Relaxed structures from a DFT study of MoHCp adsorbed on Mo/N-terminated β-Mo2N(001)

They can include metastable forms and reference structures, such as a clean host or a free molecule. Learned potentials proposed many of the starting structures, and made any amorphous part.

A slab (C5H6Mo73N36), relaxed in rev-vdW-DF2 with the first 72 atoms held:
120
Lattice="12.0037 0 0 -3.0009 9.0027 0 0 0 27.5" pbc="T T F"
Mo 1.511 1.5 6
Mo 7.512 1.5 6
Mo -1.49 4.501 6
Mo 4.511 4.501 6
Mo 1.51 7.502 6
Mo 7.512 7.502 6
N 0.01 0 6.094
N 6.012 0 6.094
N 3.011 3.001 6.094
N 9.013 3.001 6.094
N 0.01 6.002 6.094
N 6.012 6.002 6.094
Mo 4.511 1.5 6.189
Mo 10.513 1.5 6.189
Mo 1.511 4.501 6.189
Mo 7.512 4.501 6.189
Mo -1.49 7.502 6.189
Mo 4.511 7.502 6.189
Mo 3.011 0 7.997
Mo 9.013 0 7.997
Mo 0.01 3.001 7.997
Mo 6.012 3.001 7.997
Mo 3.011 6.002 7.997
Mo 9.013 6.002 7.997
N 1.511 1.5 8.091
N 7.512 1.5 8.091
N -1.49 4.501 8.091
N 4.511 4.501 8.091
N 1.51 7.502 8.091
N 7.512 7.502 8.091
Mo 0.01 0 8.185
Mo 6.012 0 8.185
Mo 3.011 3.001 8.185
Mo 9.013 3.001 8.185
Mo 0.01 6.002 8.185
Mo 6.012 6.002 8.185
Mo 4.511 1.5 9.993
Mo 10.513 1.5 9.993
Mo 1.511 4.501 9.993
Mo 7.512 4.501 9.993
Mo -1.49 7.502 9.993
Mo 4.511 7.502 9.993
N 3.011 0 10.088
N 9.013 0 10.088
N 0.01 3.001 10.088
N 6.012 3.001 10.088
N 3.011 6.002 10.088
N 9.013 6.002 10.088
Mo 1.511 1.5 10.182
Mo 7.512 1.5 10.182
Mo -1.49 4.501 10.182
Mo 4.511 4.501 10.182
Mo 1.51 7.502 10.182
Mo 7.512 7.502 10.182
Mo 0.01 0 11.99
Mo 6.012 0 11.99
Mo 3.011 3.001 11.99
Mo 9.013 3.001 11.99
Mo 0.01 6.002 11.99
Mo 6.012 6.002 11.99
N 4.511 1.5 12.084
N 10.513 1.5 12.084
N 1.511 4.501 12.084
N 7.512 4.501 12.084
N -1.49 7.502 12.084
N 4.511 7.502 12.084
Mo 3.011 0 12.178
Mo 9.013 0 12.178
Mo 0.01 3.001 12.178
Mo 6.012 3.001 12.178
Mo 3.011 6.002 12.178
Mo 9.013 6.002 12.178
N 8.998 3.014 14.05
Mo 1.486 1.502 14.133
N 3.019 2.982 14.05
N 0.01 5.993 14.059
N 6.012 6.001 14.054
Mo 1.524 7.47 14.132
N 3.009 8.996 14.052
N 9.002 9.001 14.059
Mo 7.499 1.509 14.151
Mo 10.506 1.512 14.244
Mo 4.571 1.55 14.239
Mo -1.499 4.527 14.161
Mo 1.517 4.488 14.246
Mo 4.518 4.494 14.154
Mo 7.464 4.46 14.242
Mo 7.525 7.505 14.159
Mo -1.5 7.493 14.259
Mo 4.504 7.491 14.256
Mo 6.054 0.011 16.047
Mo 8.997 0.006 15.98
Mo 0.006 2.984 15.977
Mo 3.017 3.046 16.041
Mo 6.015 3.002 15.987
Mo 9.034 2.966 16.041
Mo 3.008 5.99 15.984
Mo 5.989 6.005 16.046
Mo 0.007 8.988 16.047
Mo -0.031 6.011 16.106
Mo 9.024 6.025 16.077
Mo -2.973 8.972 16.105
N 1.596 7.489 16.243
N 7.511 1.522 16.34
N 1.516 1.574 16.252
N -1.483 4.457 16.293
N 4.531 4.497 16.343
N 7.454 7.532 16.286
Mo -1.374 7.622 17.798
H -0.033 8.934 17.898
H 8.397 5.41 18.109
C 9.117 6.125 18.581
H -1.09 4.812 18.969
H 7.817 7.933 18.959
C -1.604 5.754 19.137
C 8.754 7.411 19.133
C -1.183 6.815 19.988
C -2.188 7.827 19.985
H -0.236 6.863 20.521
H -2.135 8.775 20.515

A slab (C5H6Mo73N36), relaxed in rev-vdW-DF2 with the first 72 atoms held:
120
Lattice="12.0037 0 0 -3.0009 9.0027 0 0 0 27.5" pbc="T T F"
Mo 1.511 1.5 6
Mo 7.512 1.5 6
Mo -1.49 4.501 6
Mo 4.511 4.501 6
Mo 1.51 7.502 6
Mo 7.512 7.502 6
N 0.01 0 6.094
N 6.012 0 6.094
N 3.011 3.001 6.094
N 9.013 3.001 6.094
N 0.01 6.002 6.094
N 6.012 6.002 6.094
Mo 4.511 1.5 6.189
Mo 10.513 1.5 6.189
Mo 1.511 4.501 6.189
Mo 7.512 4.501 6.189
Mo -1.49 7.502 6.189
Mo 4.511 7.502 6.189
Mo 3.011 0 7.997
Mo 9.013 0 7.997
Mo 0.01 3.001 7.997
Mo 6.012 3.001 7.997
Mo 3.011 6.002 7.997
Mo 9.013 6.002 7.997
N 1.511 1.5 8.091
N 7.512 1.5 8.091
N -1.49 4.501 8.091
N 4.511 4.501 8.091
N 1.51 7.502 8.091
N 7.512 7.502 8.091
Mo 0.01 0 8.185
Mo 6.012 0 8.185
Mo 3.011 3.001 8.185
Mo 9.013 3.001 8.185
Mo 0.01 6.002 8.185
Mo 6.012 6.002 8.185
Mo 4.511 1.5 9.993
Mo 10.513 1.5 9.993
Mo 1.511 4.501 9.993
Mo 7.512 4.501 9.993
Mo -1.49 7.502 9.993
Mo 4.511 7.502 9.993
N 3.011 0 10.088
N 9.013 0 10.088
N 0.01 3.001 10.088
N 6.012 3.001 10.088
N 3.011 6.002 10.088
N 9.013 6.002 10.088
Mo 1.511 1.5 10.182
Mo 7.512 1.5 10.182
Mo -1.49 4.501 10.182
Mo 4.511 4.501 10.182
Mo 1.51 7.502 10.182
Mo 7.512 7.502 10.182
Mo 0.01 0 11.99
Mo 6.012 0 11.99
Mo 3.011 3.001 11.99
Mo 9.013 3.001 11.99
Mo 0.01 6.002 11.99
Mo 6.012 6.002 11.99
N 4.511 1.5 12.084
N 10.513 1.5 12.084
N 1.511 4.501 12.084
N 7.512 4.501 12.084
N -1.49 7.502 12.084
N 4.511 7.502 12.084
Mo 3.011 0 12.178
Mo 9.013 0 12.178
Mo 0.01 3.001 12.178
Mo 6.012 3.001 12.178
Mo 3.011 6.002 12.178
Mo 9.013 6.002 12.178
N 0.01 0 14.023
N 0.008 6.002 14.05
Mo 1.504 1.473 14.14
N 3.024 2.987 14.054
N 9.003 3.011 14.053
Mo -1.49 4.527 14.148
N 6.013 6.003 14.056
Mo 1.498 7.489 14.139
Mo 7.531 7.516 14.137
N 3.012 8.998 14.056
Mo 4.55 1.526 14.242
Mo 7.499 1.51 14.162
Mo 1.521 4.482 14.242
Mo 4.522 4.494 14.166
Mo 7.48 4.472 14.245
Mo 10.508 1.514 14.252
Mo -1.498 7.506 14.279
Mo 4.512 7.499 14.26
Mo 8.99 0.001 15.979
Mo 0.006 3.007 15.966
Mo 3.028 3.023 16.045
Mo 6.008 3.003 15.988
Mo 9.013 2.965 16.044
Mo 3.024 6.006 15.968
Mo 6.043 0.01 16.052
Mo -0.003 6.005 16.103
Mo 5.993 5.977 16.051
Mo 9.039 6.036 16.067
Mo -2.963 8.975 16.14
Mo -0.014 8.968 16.067
N 7.426 7.521 16.247
N 7.499 1.518 16.347
N 1.505 1.576 16.256
N 10.493 4.46 16.275
N 1.565 7.499 16.26
N 4.517 4.494 16.355
Mo -1.548 7.577 17.817
H -2.882 8.881 18.003
H 0.642 5.342 18.176
C -0.061 6.061 18.654
H 10.111 4.793 19.014
H 1.251 7.863 18.996
C -1.356 5.72 19.192
C 0.312 7.351 19.181
C -1.775 6.801 20.016
C -0.755 7.8 20.009
H 9.275 6.872 20.533
H -0.801 8.757 20.523
